Relaxed crystal structures

OsMo7S16 (Amm2), relaxed in r2SCAN+rVV10:
{"group": "Amm2", "cell": {"a": 12.41, "b": 6.309, "c": 11.108}, "sites": [["Os", "2a", 0, 0, 0], ["Mo", "2a", 0, 0, 0.4727], ["Mo", "2b", 0.5, 0, 0.1443], ["Mo", "2b", 0.5, 0, 0.644], ["Mo", "4d", 0, 0.2483, 0.2184], ["Mo", "4e", 0.5, 0.2499, 0.8943], ["S", "4c", 0.125, 0, 0.6358], ["S", "4c", 0.1323, 0, 0.1493], ["S", "4c", 0.3746, 0, 0.4777], ["S", "4c", 0.3749, 0, 0.9781], ["S", "8f", 0.1196, 0.2337, 0.8925], ["S", "8f", 0.3749, 0.2497, 0.7281]]}

FeMo7S16 (P-6m2), relaxed in r2SCAN+rVV10:
{"group": "P-6m2", "cell": {"a": 6.348, "c": 12.377}, "sites": [["Fe", "1a", 0, 0, 0], ["Mo", "1d", "1/3", "2/3", 0.5], ["Mo", "3j", 0.4994, 0.5006, 0], ["Mo", "3k", 0.8333, 0.1667, 0.5], ["S", "2g", 0, 0, 0.3744], ["S", "2h", "1/3", "2/3", 0.1258], ["S", "6n", 0.5, 0.5, 0.3743], ["S", "6n", 0.8362, 0.1638, 0.1224]]}

FeMo7S16 (P-6m2), relaxed in vdW-DF3-opt2:
{"group": "P-6m2", "cell": {"a": 6.324, "c": 12.222}, "sites": [["Fe", "1a", 0, 0, 0], ["Mo", "1d", "1/3", "2/3", 0.5], ["Mo", "3j", 0.4989, 0.5011, 0], ["Mo", "3k", 0.8333, 0.1667, 0.5], ["S", "2g", 0, 0, 0.3717], ["S", "2h", "1/3", "2/3", 0.129], ["S", "6n", 0.5001, 0.4999, 0.3715], ["S", "6n", 0.8379, 0.1621, 0.1241]]}

Mo7TcS16 (Amm2), relaxed in r2SCAN+rVV10:
{"group": "Amm2", "cell": {"a": 12.405, "b": 6.328, "c": 11.043}, "sites": [["Mo", "2a", 0, 0, 0], ["Mo", "2a", 0, 0, 0.4998], ["Mo", "2b", 0.5, 0, 0.1682], ["Mo", "4d", 0, 0.25, 0.2498], ["Mo", "4e", 0.5, 0.2486, 0.4206], ["Tc", "2b", 0.5, 0, 0.6557], ["S", "4c", 0.1255, 0, 0.1665], ["S", "4c", 0.1253, 0, 0.6663], ["S", "4c", 0.3722, 0, 0.4976], ["S", "4c", 0.3747, 0, 0.0028], ["S", "8f", 0.1253, 0.2499, 0.9163], ["S", "8f", 0.3772, 0.2434, 0.7499]]}

VMo7S16 (P-6m2), relaxed in r2SCAN+rVV10:
{"group": "P-6m2", "cell": {"a": 6.359, "c": 12.249}, "sites": [["V", "1a", 0, 0, 0], ["Mo", "1d", "1/3", "2/3", 0.5], ["Mo", "3j", 0.4998, 0.5002, 0], ["Mo", "3k", 0.8333, 0.1667, 0.5], ["S", "2g", 0, 0, 0.3734], ["S", "2h", "1/3", "2/3", 0.1262], ["S", "6n", 0.5001, 0.4999, 0.3733], ["S", "6n", 0.8367, 0.1633, 0.1235]]}

RuMo7S16 (Amm2), relaxed in r2SCAN+rVV10:
{"group": "Amm2", "cell": {"a": 12.389, "b": 6.31, "c": 11.114}, "sites": [["Ru", "2a", 0, 0, 0], ["Mo", "2a", 0, 0, 0.473], ["Mo", "2b", 0.5, 0, 0.1449], ["Mo", "2b", 0.5, 0, 0.6445], ["Mo", "4d", 0, 0.2492, 0.2199], ["Mo", "4e", 0.5, 0.2499, 0.8949], ["S", "4c", 0.125, 0, 0.6363], ["S", "4c", 0.1309, 0, 0.1503], ["S", "4c", 0.3745, 0, 0.4782], ["S", "4c", 0.3747, 0, 0.9787], ["S", "8f", 0.1198, 0.2339, 0.8936], ["S", "8f", 0.3747, 0.2497, 0.7287]]}

MnMo7S16 (Amm2), relaxed in r2SCAN+rVV10:
{"group": "Amm2", "cell": {"a": 12.361, "b": 6.334, "c": 11.005}, "sites": [["Mn", "2a", 0, 0, 0], ["Mo", "2a", 0, 0, 0.4948], ["Mo", "2b", 0.5, 0, 0.1613], ["Mo", "2b", 0.5, 0, 0.6612], ["Mo", "4d", 0, 0.248, 0.7416], ["Mo", "4e", 0.5, 0.2499, 0.9113], ["S", "4c", 0.1231, 0, 0.1578], ["S", "4c", 0.1265, 0, 0.6592], ["S", "4c", 0.374, 0, 0.4945], ["S", "4c", 0.3743, 0, 0.9947], ["S", "8f", 0.1204, 0.238, 0.9143], ["S", "8f", 0.3741, 0.2499, 0.2448]]}

Mo7ReS16 (Amm2), relaxed in r2SCAN+rVV10:
{"group": "Amm2", "cell": {"a": 12.42, "b": 6.329, "c": 11.022}, "sites": [["Mo", "2a", 0, 0, 0], ["Mo", "2a", 0, 0, 0.4998], ["Mo", "2b", 0.5, 0, 0.1672], ["Mo", "4d", 0, 0.2499, 0.2498], ["Mo", "4e", 0.5, 0.2474, 0.4213], ["Re", "2b", 0.5, 0, 0.6549], ["S", "4c", 0.1254, 0, 0.1665], ["S", "4c", 0.1252, 0, 0.6663], ["S", "4c", 0.3706, 0, 0.4976], ["S", "4c", 0.3747, 0, 0.0018], ["S", "8f", 0.1253, 0.2499, 0.9163], ["S", "8f", 0.3774, 0.2432, 0.7497]]}

CrMo7S16 (P-6m2), relaxed in r2SCAN+rVV10:
{"group": "P-6m2", "cell": {"a": 6.322, "c": 12.4}, "sites": [["Cr", "1a", 0, 0, 0], ["Mo", "1d", "1/3", "2/3", 0.5], ["Mo", "3j", 0.4994, 0.5006, 0], ["Mo", "3k", 0.8333, 0.1667, 0.5], ["S", "2g", 0, 0, 0.3743], ["S", "2h", "1/3", "2/3", 0.1262], ["S", "6n", 0.5001, 0.4999, 0.3742], ["S", "6n", 0.8385, 0.1615, 0.1221]]}
